Relaxed structures from a DFT study of C on O's site next to Si on Hf's site in HfO2 (P21/c)

They can include metastable forms and reference structures, such as a clean host or a free molecule. Learned potentials proposed many of the starting structures, and made any amorphous part.

A periodic cell (CHf47O95Si, charge +3, net moment 1 μB), relaxed in HSE06:
144
Lattice="-4.2463 10.3485 -5.2284 4.2463 10.3485 5.2284 11.134 -5.1742 -5.2284" pbc="T T T"
Hf 7.696 7.619 -9.018
O 6.474 6.436 -7.852
O 6.632 3.873 -7.718
O 6.642 9.111 -7.743
O 3.444 6.836 -7.079
O 8.499 1.75 -7.028
C 9.339 8.485 -7.048
Hf 5.058 2.755 -6.768
Hf 0.005 8 -6.739
Hf 5.095 7.983 -6.741
Hf 7.214 10.628 -6.363
Hf 7.323 0.212 -6.329
Hf 2.22 5.381 -6.329
Hf 2.213 10.559 -6.318
Hf 7.223 5.241 -6.223
O 8.889 9.358 -6.158
O 9.07 4.411 -6.116
O 9.046 -0.857 -6.046
O 3.923 4.256 -5.996
O -1.208 9.494 -5.962
O 3.921 9.458 -6.027
O 10.904 1.346 -5.352
O 10.891 11.638 -5.359
O 10.888 -3.829 -5.315
O 5.761 1.343 -5.341
O 0.65 6.504 -5.347
O 5.739 6.493 -5.32
O 0.648 11.682 -5.303
O 5.733 11.705 -5.35
O 6.245 3.859 -5.093
O 1.114 9.033 -5.114
O 6.231 9.028 -5.125
O 8.158 6.187 -4.61
O 2.959 6.071 -4.453
O 8.1 11.202 -4.516
O 8.063 0.889 -4.435
O 2.971 11.219 -4.44
O -2.146 11.342 -4.325
Hf 9.754 -0.19 -4.16
Hf 9.786 4.982 -4.173
Hf 9.803 10.124 -4.166
Hf 4.625 4.967 -4.108
Hf 4.668 10.119 -4.126
Hf -0.462 10.165 -4.121
Hf 9.792 15.276 -4.137
Hf 6.88 2.36 -3.674
Hf 12.028 2.392 -3.71
Hf 12.075 7.531 -3.682
Hf 1.774 7.553 -3.715
Hf 6.902 7.561 -3.721
Hf 1.841 12.727 -3.729
Hf 6.891 12.701 -3.724
Hf 12.026 12.71 -3.697
O 8.636 -1.737 -3.427
O 8.58 3.545 -3.438
O -1.645 8.646 -3.423
O 3.478 8.651 -3.39
O 8.603 8.678 -3.423
O 3.503 13.833 -3.401
O 8.595 13.797 -3.421
O 3.448 3.503 -3.339
O -1.865 14.055 -3.134
O 10.472 6.428 -2.791
O 10.439 11.56 -2.752
O 5.318 1.252 -2.71
O 10.421 1.288 -2.749
O 5.342 6.428 -2.721
O 0.195 6.466 -2.732
O 5.324 11.592 -2.73
O 5.341 16.786 -2.731
O 10.948 9.083 -2.554
O 0.193 11.739 -2.63
O 5.828 -1.262 -2.506
O 0.674 3.936 -2.5
O 5.783 3.91 -2.475
O 10.927 3.922 -2.514
O 0.677 9.14 -2.517
O 5.81 9.072 -2.5
O 5.824 14.252 -2.508
O 0.716 14.139 -2.41
O 12.765 1.677 -1.85
O 2.55 6.835 -1.853
O 7.691 6.828 -1.892
O 7.648 11.996 -1.872
O 2.522 1.677 -1.805
O 7.651 1.713 -1.832
O 12.78 6.879 -1.815
O 2.535 12.045 -1.81
O 2.543 17.247 -1.801
Hf -0.904 7.989 -1.551
Hf 9.366 7.976 -1.556
Hf -0.901 2.817 -1.544
Hf 4.217 2.791 -1.496
Hf 9.345 2.842 -1.54
Hf 4.257 7.944 -1.535
Hf 4.263 13.143 -1.516
Si -0.133 12.985 -1.409
Hf 1.327 0.21 -1.064
Hf 1.331 5.411 -1.093
Hf 6.476 5.39 -1.091
Hf 11.596 5.377 -1.093
Hf 1.434 10.492 -1.075
Hf 6.458 10.538 -1.08
Hf 1.386 15.759 -1.079
O 8.16 4.287 -0.779
O 13.309 4.272 -0.771
O 3.083 9.415 -0.763
O 8.164 9.427 -0.781
O 3.066 14.637 -0.789
O 2.967 4.187 -0.654
O -0.092 11.77 -0.217
O 4.875 6.474 -0.103
O 10.041 6.504 -0.14
O 4.891 11.659 -0.102
O 0.217 14.113 -0.01
O 10.495 3.849 0.101
O 0.208 3.861 0.096
O 0.208 9.049 0.101
O 5.389 8.994 0.128
O 10.501 9.023 0.09
O 5.378 14.182 0.115
O 0.238 19.362 0.137
O 5.355 3.862 0.157
O 12.365 6.05 0.794
O 2.112 6.106 0.755
O 7.232 6.088 0.776
O 2.095 11.175 0.827
O 7.231 11.256 0.774
O 2.065 16.377 0.808
Hf 3.808 5.021 1.073
Hf 8.94 4.971 1.087
Hf 3.828 10.117 1.121
Hf 8.924 10.13 1.081
Hf 3.82 15.313 1.084
Hf 11.155 7.542 1.509
Hf 6.056 7.555 1.542
Hf 6.023 12.709 1.539
O 2.617 8.63 1.839
O 2.621 13.812 1.809
O 7.729 8.678 1.862
O 4.493 6.386 2.51
O 4.454 11.602 2.525
O 4.928 9.087 2.76
Hf 3.341 7.957 3.704

A periodic cell (CHf47O95Si, charge +2), relaxed in HSE06:
144
Lattice="-4.2463 10.3485 -5.2284 4.2463 10.3485 5.2284 11.134 -5.1742 -5.2284" pbc="T T T"
Hf 7.77 7.642 -8.913
O 6.413 6.429 -7.859
O 6.65 3.881 -7.723
O 6.601 9.134 -7.742
O 3.43 6.842 -7.076
C 9.18 8.293 -7.082
O 8.5 1.743 -7.033
Hf 5.074 2.764 -6.781
Hf -0.003 7.996 -6.74
Hf 5.09 7.985 -6.745
Hf 7.247 10.606 -6.363
Hf 7.324 0.209 -6.338
Hf 2.218 5.381 -6.328
Hf 2.209 10.561 -6.322
Hf 7.244 5.288 -6.247
O 9.077 4.413 -6.119
O 8.841 9.308 -6.146
O 9.049 -0.865 -6.045
O 3.925 4.257 -6.003
O -1.209 9.49 -5.97
O 3.908 9.458 -6.026
O 10.901 1.349 -5.355
O 10.892 11.64 -5.369
O 5.738 11.699 -5.35
O 10.887 -3.841 -5.312
O 5.763 1.346 -5.349
O 0.647 6.501 -5.348
O 5.74 6.499 -5.322
O 0.644 11.683 -5.31
O 6.26 3.872 -5.111
O 1.113 9.029 -5.116
O 6.207 9.024 -5.115
O 8.145 6.165 -4.576
O 2.962 6.068 -4.455
O 8.102 11.205 -4.515
O 8.065 0.889 -4.445
O 2.969 11.228 -4.449
O -2.148 11.316 -4.33
Hf 9.763 -0.198 -4.157
Hf 9.788 4.98 -4.174
Hf 9.784 10.093 -4.209
Hf 4.637 4.964 -4.119
Hf 4.665 10.124 -4.131
Hf -0.467 10.157 -4.122
Hf 9.811 15.303 -4.136
Hf 6.888 2.364 -3.689
Hf 12.028 2.391 -3.712
Hf 1.773 7.549 -3.714
Hf 12.074 7.537 -3.688
Hf 6.895 7.56 -3.721
Hf 1.83 12.724 -3.723
Hf 6.901 12.702 -3.727
Hf 12.017 12.701 -3.703
O 8.611 -1.727 -3.427
O 3.456 3.497 -3.354
O 8.59 3.533 -3.443
O -1.641 8.63 -3.429
O 3.474 8.653 -3.392
O 8.591 8.674 -3.41
O 3.494 13.838 -3.397
O 8.604 13.803 -3.426
O -1.813 14.067 -3.176
O 10.429 1.293 -2.755
O 10.472 6.43 -2.793
O 10.441 11.555 -2.765
O 5.321 1.255 -2.719
O 5.339 6.427 -2.726
O 0.194 6.456 -2.733
O 5.33 11.594 -2.733
O 5.335 16.781 -2.733
O 10.945 9.078 -2.562
O 0.201 11.715 -2.639
O 5.817 -1.261 -2.508
O 0.675 3.928 -2.493
O 5.788 3.912 -2.483
O 10.928 3.926 -2.513
O 0.677 9.129 -2.515
O 5.805 9.074 -2.495
O 5.822 14.252 -2.509
O 0.689 14.124 -2.405
O 12.77 1.685 -1.852
O 2.544 6.839 -1.854
O 7.683 6.834 -1.88
O 7.653 12.004 -1.869
O 2.524 1.683 -1.805
O 7.652 1.71 -1.841
O 12.779 6.88 -1.816
O 2.556 12.026 -1.825
O 2.538 17.235 -1.804
Hf -0.905 7.988 -1.552
Hf 9.365 7.976 -1.558
Hf -0.889 2.805 -1.516
Hf 4.221 2.796 -1.501
Hf 9.354 2.83 -1.542
Hf 4.252 7.946 -1.531
Hf 4.262 13.142 -1.52
Si -0.226 12.977 -1.433
Hf 1.323 0.221 -1.051
Hf 1.328 5.404 -1.086
Hf 6.473 5.391 -1.09
Hf 11.6 5.379 -1.094
Hf 1.426 10.501 -1.081
Hf 6.46 10.543 -1.083
Hf 1.369 15.743 -1.086
O 8.162 4.282 -0.783
O 13.311 4.28 -0.776
O 3.079 9.416 -0.761
O 8.163 9.431 -0.781
O 3.055 14.624 -0.785
O 2.987 4.211 -0.681
O -0.098 11.765 -0.221
O 4.888 6.486 -0.109
O 10.036 6.502 -0.143
O 4.894 11.663 -0.103
O 0.184 14.109 -0.018
O 10.496 3.847 0.101
O 0.224 3.864 0.122
O 0.212 9.049 0.101
O 5.388 9.003 0.131
O 10.497 9.023 0.085
O 5.375 14.183 0.117
O 0.238 19.357 0.135
O 5.357 3.862 0.159
O 12.356 6.049 0.795
O 2.115 6.115 0.751
O 7.233 6.084 0.777
O 2.097 11.184 0.819
O 7.229 11.253 0.777
O 2.058 16.365 0.804
Hf 3.796 5.002 1.091
Hf 8.938 4.966 1.083
Hf 3.827 10.119 1.12
Hf 8.923 10.131 1.08
Hf 3.812 15.306 1.088
Hf 11.149 7.541 1.509
Hf 6.05 7.551 1.537
Hf 6.023 12.711 1.54
O 2.617 8.637 1.838
O 2.622 13.808 1.816
O 7.728 8.672 1.855
O 4.495 6.383 2.503
O 4.456 11.603 2.525
O 4.929 9.087 2.76
Hf 3.341 7.965 3.705

A periodic cell (CHf47O95Si, charge -2), relaxed in HSE06:
144
Lattice="-4.2463 10.3485 -5.2284 4.2463 10.3485 5.2284 11.134 -5.1742 -5.2284" pbc="T T T"
Hf 7.734 7.516 -8.958
Hf 7.745 2.521 -8.827
O 6.026 6.73 -8.174
O 6.7 9.142 -7.734
C 6.852 4.208 -7.549
O 8.498 6.703 -7.105
O 8.607 1.679 -7.033
O 3.353 6.916 -7.036
Hf -0.017 7.978 -6.769
Hf 5.218 2.936 -6.709
Hf 5.13 7.938 -6.75
Si 7.886 5.264 -6.456
Hf 7.343 0.232 -6.324
Hf 2.203 5.403 -6.313
Hf 2.232 10.553 -6.311
Hf 7.333 10.563 -6.318
O 9.237 4.356 -6.102
O 9.045 -0.906 -6.009
O 3.87 4.313 -6.008
O 9.044 9.443 -6.026
O -1.187 9.466 -6.032
O 3.934 9.478 -6.001
O 10.936 -3.852 -5.403
O 0.608 6.517 -5.352
O 5.788 1.275 -5.348
O 10.934 1.318 -5.343
O 10.891 6.505 -5.345
O 0.661 11.679 -5.342
O 5.781 11.685 -5.343
O 10.857 11.679 -5.335
O 5.546 6.621 -5.228
O 1.131 9.02 -5.116
O 6.288 9.043 -5.128
O 6.066 3.723 -4.935
O 7.97 5.898 -4.787
O 8.114 0.922 -4.459
O -2.135 11.245 -4.478
O 2.886 6.03 -4.411
O 2.968 11.231 -4.416
O 8.098 11.221 -4.425
Hf 4.67 4.982 -4.151
Hf -0.448 10.135 -4.154
Hf 9.784 -0.223 -4.127
Hf 9.81 4.945 -4.135
Hf 4.694 10.126 -4.149
Hf 9.809 10.146 -4.132
Hf 9.859 15.361 -4.048
Hf 6.867 7.474 -3.804
Hf 6.876 2.353 -3.689
Hf 12.04 2.363 -3.686
Hf 12.025 7.545 -3.706
Hf 1.786 7.551 -3.706
Hf 1.779 12.715 -3.691
Hf 6.961 12.732 -3.669
O 8.628 8.566 -3.487
O 8.52 -1.596 -3.376
O 3.448 3.498 -3.363
O 8.6 3.497 -3.416
O -1.549 8.6 -3.433
O 3.495 8.639 -3.401
O -1.671 13.799 -3.36
O 3.47 13.838 -3.393
O 8.648 13.839 -3.4
O 10.454 6.416 -2.767
O 5.319 1.249 -2.729
O 10.447 1.28 -2.734
O 0.23 6.424 -2.729
O 5.333 6.421 -2.682
O 0.204 11.596 -2.727
O 5.332 11.608 -2.736
O 10.483 11.619 -2.711
O 5.309 16.788 -2.748
O 5.779 -1.243 -2.503
O 0.668 3.916 -2.494
O 10.927 3.917 -2.489
O 0.725 9.089 -2.486
O 5.827 9.069 -2.53
O 10.911 9.086 -2.503
O 0.649 14.251 -2.461
O 5.796 14.273 -2.5
O 5.789 3.905 -2.417
O 7.707 6.744 -1.979
O 2.528 1.685 -1.85
O 7.656 1.699 -1.805
O 12.773 1.709 -1.81
O 2.53 6.873 -1.803
O 12.766 6.879 -1.828
O 2.519 12.054 -1.81
O 7.669 12.053 -1.829
O 2.519 17.224 -1.835
Hf -0.823 7.915 -1.554
Hf 9.34 7.948 -1.572
Hf -0.894 2.803 -1.534
Hf 4.227 2.799 -1.52
Hf 9.365 2.8 -1.519
Hf 4.251 7.971 -1.531
Hf -0.91 13.143 -1.521
Hf 4.236 13.159 -1.525
Hf 1.34 0.206 -1.109
Hf 1.353 5.369 -1.079
Hf 6.455 5.377 -1.083
Hf 11.611 5.38 -1.059
Hf 1.336 10.561 -1.086
Hf 6.483 10.584 -1.123
Hf 1.319 15.769 -1.045
O 8.159 4.26 -0.771
O 13.295 4.288 -0.778
O 8.148 9.412 -0.822
O 3.046 9.465 -0.797
O 3.024 14.638 -0.791
O 3.033 4.259 -0.744
O 4.883 6.494 -0.097
O 9.99 6.495 -0.149
O 4.894 11.672 -0.136
O 0.227 3.836 0.11
O 10.493 3.844 0.124
O 5.363 9.008 0.099
O 10.479 9.004 0.097
O 0.227 14.187 0.12
O 5.333 14.189 0.111
O 0.245 19.37 0.08
O 5.353 3.845 0.164
O 0.245 9.013 0.153
O 2.086 6.041 0.815
O 7.231 6.091 0.757
O 12.294 6.066 0.805
O 2.08 11.229 0.791
O 7.217 11.235 0.764
O 2.063 16.416 0.803
Hf 3.785 4.937 1.13
Hf 8.93 4.96 1.08
Hf 3.802 10.129 1.074
Hf 8.927 10.13 1.061
Hf 3.759 15.329 1.076
Hf 6.013 7.542 1.524
Hf 11.146 7.562 1.523
Hf 6.03 12.727 1.514
O 2.61 8.646 1.824
O 7.716 8.652 1.81
O 2.595 13.818 1.82
O 4.448 6.424 2.512
O 4.452 11.605 2.466
O 4.926 9.087 2.71
Hf 3.348 7.994 3.729

A periodic cell (CHf47O95Si, charge +3, net moment 1 μB), relaxed in DD-r2SCAN (22% exact exchange):
144
Lattice="-4.2408 10.328 -5.2028 4.2408 10.328 5.2028 11.0645 -5.164 -5.2028" pbc="T T T"
Hf 7.625 7.612 -8.976
O 6.408 6.433 -7.811
O 6.583 3.875 -7.686
O 6.594 9.101 -7.708
O 8.419 1.774 -6.974
O 3.389 6.85 -7.025
C 9.271 8.466 -7.006
Hf 5.016 2.752 -6.735
Hf -0.016 7.986 -6.705
Hf 5.052 7.969 -6.708
Hf 7.265 0.214 -6.3
Hf 2.186 5.373 -6.298
Hf 2.181 10.539 -6.287
Hf 7.156 10.609 -6.328
Hf 7.174 5.236 -6.198
O 9.024 4.431 -6.108
O 8.842 9.367 -6.132
O 8.997 -0.828 -6.036
O 3.898 4.272 -5.985
O 3.9 9.467 -6.017
O -1.209 9.498 -5.947
O 10.81 -3.816 -5.286
O 5.709 1.347 -5.31
O 10.826 1.348 -5.321
O 0.622 6.499 -5.315
O 5.69 6.486 -5.292
O 10.814 11.622 -5.33
O 0.621 11.666 -5.273
O 5.68 11.689 -5.318
O 6.205 3.853 -5.074
O 1.098 9.018 -5.093
O 6.19 9.013 -5.103
O 8.097 6.169 -4.575
O 8.034 11.172 -4.478
O 7.994 0.871 -4.394
O 2.915 6.044 -4.414
O 2.925 11.179 -4.396
O -2.161 11.311 -4.289
Hf 9.733 4.983 -4.156
Hf 9.694 -0.18 -4.139
Hf 4.591 4.964 -4.089
Hf 4.633 10.107 -4.104
Hf 9.74 10.11 -4.146
Hf -0.472 10.153 -4.098
Hf 9.732 15.255 -4.116
Hf 6.833 2.365 -3.657
Hf 11.955 2.393 -3.692
Hf 1.751 7.546 -3.697
Hf 12.002 7.523 -3.662
Hf 6.853 7.553 -3.701
Hf 1.818 12.708 -3.712
Hf 6.843 12.685 -3.704
Hf 11.952 12.693 -3.68
O 8.601 -1.752 -3.431
O 8.539 3.528 -3.44
O -1.635 8.613 -3.424
O 3.465 8.617 -3.393
O 8.558 8.65 -3.416
O 3.488 13.79 -3.4
O 8.557 13.756 -3.422
O 3.433 3.483 -3.34
O -1.86 14.014 -3.124
O 10.404 6.419 -2.77
O 5.276 1.253 -2.692
O 10.352 1.288 -2.73
O 5.3 6.417 -2.704
O 0.177 6.455 -2.713
O 10.372 11.542 -2.733
O 5.28 11.572 -2.711
O 5.298 16.757 -2.712
O 0.178 11.718 -2.612
O 5.797 -1.252 -2.498
O 0.668 3.935 -2.492
O 5.752 3.909 -2.467
O 10.872 3.923 -2.508
O 0.671 9.127 -2.509
O 5.779 9.061 -2.491
O 10.892 9.073 -2.547
O 5.792 14.232 -2.5
O 0.697 14.116 -2.403
O 7.633 6.836 -1.864
O 2.489 1.695 -1.781
O 7.592 1.735 -1.805
O 12.683 1.695 -1.824
O 2.517 6.846 -1.826
O 12.694 6.892 -1.787
O 7.589 11.998 -1.845
O 2.497 12.051 -1.777
O 2.506 17.238 -1.772
Hf -0.902 2.813 -1.536
Hf 4.193 2.786 -1.489
Hf 9.295 2.84 -1.533
Hf 4.232 7.93 -1.525
Hf -0.906 7.973 -1.543
Hf 9.316 7.962 -1.547
Hf 4.237 13.119 -1.507
Si -0.136 12.958 -1.397
Hf 1.315 0.21 -1.06
Hf 1.317 5.402 -1.087
Hf 6.436 5.38 -1.083
Hf 11.532 5.368 -1.087
Hf 1.419 10.471 -1.07
Hf 6.419 10.52 -1.074
Hf 1.371 15.729 -1.075
O 8.129 4.302 -0.79
O 13.255 4.289 -0.785
O 3.081 9.426 -0.78
O 8.132 9.431 -0.791
O 3.06 14.634 -0.803
O 2.958 4.195 -0.662
O -0.103 11.749 -0.207
O 4.842 6.468 -0.097
O 9.983 6.497 -0.133
O 4.857 11.643 -0.096
O 0.222 14.083 -0.014
O 10.449 3.845 0.095
O 0.21 3.857 0.09
O 0.213 9.031 0.093
O 5.367 8.979 0.124
O 10.455 9.008 0.085
O 5.355 14.157 0.11
O 0.241 19.326 0.132
O 5.333 3.857 0.153
O 12.289 6.022 0.809
O 2.087 6.078 0.77
O 7.182 6.061 0.792
O 2.068 11.135 0.842
O 7.183 11.221 0.787
O 2.038 16.326 0.824
Hf 3.789 5.01 1.077
Hf 8.899 4.969 1.084
Hf 3.812 10.105 1.116
Hf 8.883 10.118 1.077
Hf 3.803 15.291 1.08
Hf 6.025 7.548 1.535
Hf 11.101 7.536 1.502
Hf 5.993 12.693 1.531
O 2.623 8.596 1.811
O 7.707 8.647 1.838
O 2.628 13.765 1.781
O 4.469 6.376 2.503
O 4.43 11.582 2.518
O 4.916 9.075 2.742
Hf 3.335 7.943 3.686

A periodic cell (CHf47O95Si, charge +2), relaxed in DD-r2SCAN (22% exact exchange):
144
Lattice="-4.2408 10.328 -5.2028 4.2408 10.328 5.2028 11.0645 -5.164 -5.2028" pbc="T T T"
Hf 7.697 7.631 -8.87
O 6.341 6.423 -7.818
O 6.602 3.884 -7.689
O 6.55 9.124 -7.706
O 8.421 1.767 -6.977
O 3.374 6.855 -7.021
C 9.111 8.268 -7.038
Hf 5.033 2.762 -6.745
Hf -0.024 7.981 -6.704
Hf 5.046 7.971 -6.711
Hf 7.266 0.211 -6.307
Hf 2.184 5.373 -6.295
Hf 2.177 10.542 -6.29
Hf 7.187 10.587 -6.327
Hf 7.196 5.286 -6.222
O 9.031 4.432 -6.108
O 8.788 9.307 -6.119
O 8.999 -0.836 -6.033
O 3.899 4.273 -5.99
O -1.21 9.493 -5.953
O 3.885 9.466 -6.013
O 10.811 -3.826 -5.279
O 5.71 1.35 -5.316
O 10.823 1.351 -5.321
O 0.619 6.495 -5.314
O 5.693 6.493 -5.292
O 10.814 11.622 -5.337
O 0.617 11.667 -5.277
O 5.685 11.683 -5.317
O 6.221 3.868 -5.09
O 1.098 9.014 -5.093
O 6.167 9.009 -5.092
O 8.083 6.144 -4.537
O 8.036 11.175 -4.476
O 7.995 0.872 -4.403
O 2.919 6.042 -4.414
O 2.923 11.189 -4.405
O -2.165 11.282 -4.292
Hf 9.734 4.982 -4.154
Hf 9.722 10.08 -4.185
Hf 9.702 -0.189 -4.134
Hf 4.604 4.962 -4.099
Hf -0.476 10.145 -4.097
Hf 4.63 10.112 -4.108
Hf 9.749 15.281 -4.112
Hf 6.84 2.369 -3.67
Hf 11.955 2.392 -3.692
Hf 1.75 7.542 -3.694
Hf 12.001 7.529 -3.667
Hf 6.846 7.553 -3.7
Hf 1.806 12.705 -3.703
Hf 6.853 12.686 -3.706
Hf 11.944 12.684 -3.684
O 8.573 -1.741 -3.428
O 3.441 3.477 -3.352
O 8.549 3.516 -3.442
O -1.631 8.598 -3.428
O 3.46 8.62 -3.392
O 8.547 8.646 -3.401
O 3.479 13.795 -3.394
O 8.565 13.762 -3.424
O -1.807 14.02 -3.167
O 10.404 6.421 -2.77
O 5.279 1.256 -2.699
O 10.361 1.295 -2.735
O 0.176 6.446 -2.712
O 5.297 6.417 -2.707
O 10.373 11.538 -2.744
O 5.287 11.574 -2.712
O 5.291 16.752 -2.711
O 10.888 9.068 -2.552
O 0.185 11.695 -2.618
O 5.786 -1.251 -2.498
O 0.669 3.927 -2.483
O 5.758 3.911 -2.473
O 10.873 3.926 -2.505
O 0.672 9.117 -2.505
O 5.774 9.064 -2.485
O 5.791 14.231 -2.499
O 0.673 14.1 -2.395
O 7.624 6.843 -1.851
O 2.492 1.701 -1.779
O 7.593 1.732 -1.813
O 12.689 1.701 -1.824
O 2.511 6.85 -1.825
O 12.694 6.893 -1.786
O 2.519 12.029 -1.792
O 7.595 12.005 -1.841
O 2.502 17.225 -1.773
Hf -0.89 2.802 -1.506
Hf 4.196 2.792 -1.493
Hf 9.303 2.827 -1.532
Hf 4.227 7.932 -1.52
Hf -0.907 7.972 -1.541
Hf 9.314 7.962 -1.546
Hf 4.236 13.118 -1.509
Si -0.229 12.951 -1.418
Hf 1.314 5.395 -1.077
Hf 6.433 5.382 -1.08
Hf 11.536 5.37 -1.086
Hf 1.412 10.481 -1.073
Hf 6.421 10.525 -1.075
Hf 1.354 15.712 -1.079
Hf 1.31 0.222 -1.045
O 8.13 4.297 -0.792
O 13.256 4.296 -0.789
O 3.075 9.425 -0.774
O 8.131 9.435 -0.789
O 3.049 14.62 -0.797
O 2.979 4.221 -0.689
O -0.108 11.744 -0.21
O 4.855 6.48 -0.101
O 9.977 6.496 -0.134
O 4.86 11.647 -0.095
O 0.187 14.079 -0.019
O 10.45 3.842 0.097
O 0.226 3.859 0.118
O 0.217 9.03 0.096
O 5.366 8.987 0.128
O 10.45 9.008 0.083
O 5.352 14.158 0.114
O 0.24 19.321 0.132
O 5.335 3.857 0.157
O 12.28 6.021 0.812
O 2.091 6.087 0.767
O 7.184 6.057 0.795
O 2.071 11.145 0.837
O 7.181 11.219 0.791
O 2.031 16.314 0.821
Hf 3.778 4.993 1.094
Hf 8.897 4.964 1.081
Hf 3.811 10.107 1.118
Hf 8.882 10.119 1.078
Hf 3.795 15.284 1.086
Hf 6.019 7.544 1.533
Hf 11.095 7.535 1.503
Hf 5.993 12.694 1.535
O 2.623 8.603 1.813
O 7.706 8.642 1.834
O 2.629 13.763 1.791
O 4.471 6.373 2.499
O 4.433 11.582 2.52
O 4.917 9.076 2.744
Hf 3.335 7.95 3.689

A periodic cell (CHf47O95Si, charge -2), relaxed in DD-r2SCAN (22% exact exchange):
144
Lattice="-4.2408 10.328 -5.2028 4.2408 10.328 5.2028 11.0645 -5.164 -5.2028" pbc="T T T"
Hf 7.67 7.507 -8.914
Hf 7.684 2.52 -8.787
O 5.968 6.721 -8.13
O 6.653 9.128 -7.7
C 6.802 4.207 -7.514
O 8.423 6.705 -7.055
O 8.536 1.695 -6.983
O 3.304 6.922 -6.985
Hf 5.175 2.929 -6.676
Hf 5.086 7.926 -6.715
Hf -0.033 7.963 -6.733
Si 7.83 5.259 -6.423
Hf 7.289 0.232 -6.293
Hf 2.174 5.392 -6.281
Hf 2.201 10.532 -6.279
Hf 7.279 10.542 -6.287
O 9.188 4.368 -6.087
O 8.998 -0.884 -5.996
O 3.843 4.319 -5.991
O 8.994 9.443 -6.01
O -1.184 9.468 -6.018
O 3.911 9.481 -5.985
O 10.863 -3.841 -5.372
O 5.739 1.277 -5.318
O 10.86 1.32 -5.311
O 0.585 6.508 -5.319
O 10.817 6.498 -5.313
O 0.638 11.661 -5.31
O 5.733 11.667 -5.311
O 10.785 11.662 -5.303
O 5.504 6.61 -5.204
O 1.119 9.003 -5.094
O 6.247 9.025 -5.106
O 6.029 3.717 -4.914
O 7.911 5.877 -4.754
O 8.052 0.909 -4.422
O 2.851 6.005 -4.374
O -2.145 11.212 -4.443
O 2.929 11.194 -4.376
O 8.033 11.183 -4.386
Hf 9.728 -0.216 -4.107
Hf 9.752 4.942 -4.115
Hf 4.64 4.977 -4.13
Hf -0.454 10.12 -4.132
Hf 4.662 10.113 -4.126
Hf 9.752 10.132 -4.109
Hf 9.802 15.338 -4.028
Hf 6.825 7.465 -3.786
Hf 6.832 2.354 -3.669
Hf 11.97 2.365 -3.667
Hf 1.767 7.54 -3.688
Hf 11.955 7.536 -3.688
Hf 1.758 12.696 -3.671
Hf 6.917 12.713 -3.651
O 8.591 8.535 -3.485
O 8.478 -1.602 -3.373
O 3.434 3.478 -3.359
O 8.558 3.48 -3.411
O -1.539 8.569 -3.433
O 3.482 8.608 -3.399
O -1.66 13.76 -3.355
O 3.456 13.797 -3.389
O 8.611 13.797 -3.401
O 5.28 1.249 -2.71
O 10.383 1.279 -2.715
O 0.218 6.411 -2.71
O 5.295 6.409 -2.666
O 10.392 6.402 -2.746
O 0.189 11.575 -2.707
O 5.293 11.585 -2.716
O 10.421 11.597 -2.693
O 5.269 16.756 -2.728
O 5.75 -1.235 -2.495
O 0.665 3.912 -2.486
O 10.873 3.913 -2.481
O 0.721 9.076 -2.479
O 5.801 9.054 -2.521
O 10.858 9.072 -2.495
O 0.646 14.227 -2.452
O 5.768 14.249 -2.491
O 5.761 3.902 -2.409
O 7.656 6.746 -1.956
O 2.499 1.703 -1.825
O 7.603 1.715 -1.779
O 12.694 1.727 -1.784
O 2.502 6.879 -1.777
O 12.687 6.887 -1.803
O 7.616 12.048 -1.806
O 2.489 12.051 -1.782
O 2.489 17.211 -1.808
Hf 9.295 7.932 -1.563
Hf -0.89 2.796 -1.526
Hf 4.205 2.794 -1.511
Hf 9.318 2.794 -1.509
Hf -0.823 7.901 -1.544
Hf 4.229 7.955 -1.523
Hf -0.909 13.117 -1.512
Hf 4.213 13.133 -1.516
Hf 1.331 0.206 -1.104
Hf 1.342 5.359 -1.074
Hf 6.419 5.366 -1.076
Hf 11.551 5.37 -1.054
Hf 1.326 10.54 -1.081
Hf 6.448 10.563 -1.117
Hf 1.309 15.736 -1.039
O 3.029 4.271 -0.754
O 8.129 4.27 -0.779
O 13.244 4.302 -0.793
O 8.118 9.411 -0.831
O 3.044 9.467 -0.81
O 3.022 14.631 -0.802
O 4.853 6.486 -0.092
O 9.936 6.487 -0.142
O 4.865 11.653 -0.13
O 0.233 3.83 0.106
O 10.45 3.838 0.119
O 0.251 8.997 0.147
O 5.345 8.992 0.094
O 10.436 8.988 0.092
O 0.233 14.16 0.116
O 5.314 14.162 0.107
O 0.253 19.333 0.076
O 5.334 3.839 0.16
O 2.066 6.015 0.828
O 12.226 6.04 0.818
O 7.187 6.065 0.77
O 2.061 11.191 0.805
O 7.173 11.199 0.776
O 2.044 16.367 0.818
Hf 3.771 4.934 1.126
Hf 8.892 4.955 1.077
Hf 3.79 10.115 1.069
Hf 8.89 10.116 1.057
Hf 3.748 15.304 1.074
Hf 5.987 7.533 1.518
Hf 11.096 7.552 1.516
Hf 6.005 12.709 1.507
O 2.617 8.613 1.798
O 7.697 8.621 1.787
O 2.603 13.774 1.794
O 4.428 6.412 2.505
O 4.433 11.583 2.46
O 4.917 9.075 2.693
Hf 3.347 7.978 3.712
